Relaxed structures: Fm-3m Ag(100) on Fm-3m ThSe(100)

2 cells of Ag(100) on 1 of ThSe(100), with [010] along [011]; the film is strained by +2.6% and +2.6% in the plane and −3.6% along its normal. The learned potential PET-MAD placed the film on the substrate, for up to three pairs of terminations. DFT then relaxed up to 6 Å on each side of the interface, with the rest of the substrate held and the rest of the film rigid, and the same atoms of each slab alone.

The interface (12 Ag, 4 Se and 4 Th atoms), relaxed in r2SCAN+rVV10:
20
Lattice="4.1905 0 0 0 4.1905 0 0 0 35.84" pbc="T T F"
Se 0.02 4.12 7.084
Th 2.115 2.022 7.691
Th 0.011 4.158 10.179
Se 2.107 2.063 10.544
Se 0.045 0.12 13.23
Th 2.143 2.223 13.482
Th 0.085 0.27 16.336
Se 2.18 2.365 16.424
Ag 2.224 0.428 19.051
Ag 0.127 2.535 19.055
Ag 0.13 0.442 20.975
Ag 2.224 2.533 21.03
Ag 2.225 0.445 22.944
Ag 0.13 2.539 22.945
Ag 0.131 0.449 24.899
Ag 2.226 2.544 24.899
Ag 2.223 0.448 26.875
Ag 0.127 2.543 26.875
Ag 0.126 0.45 28.8
Ag 2.222 2.545 28.8

The slab of Fm-3m ThSe(100) alone (4 Se and 4 Th atoms), relaxed in r2SCAN+rVV10:
8
Lattice="4.1905 0 0 0 4.1905 0 0 0 23.04" pbc="T T F"
Se 0.02 4.12 6.683
Th 2.115 2.022 7.29
Th 0.011 4.158 9.778
Se 2.107 2.063 10.144
Se 0.01 4.185 12.738
Th 2.106 2.09 13.139
Th 0.021 0.017 15.667
Se 2.117 2.112 16.283

The strained slab of Fm-3m Ag(100) alone (12 Ag atoms), relaxed in r2SCAN+rVV10:
12
Lattice="4.1905 0 0 0 4.1905 0 0 0 23.04" pbc="T T F"
Ag 2.241 0.501 6.649
Ag 0.146 2.597 6.649
Ag 0.146 0.501 8.581
Ag 2.241 2.596 8.581
Ag 2.242 0.501 10.522
Ag 0.147 2.596 10.522
Ag 0.148 0.501 12.501
Ag 2.243 2.596 12.501
Ag 2.24 0.5 14.477
Ag 0.144 2.595 14.477
Ag 0.143 0.501 16.402
Ag 2.238 2.597 16.402
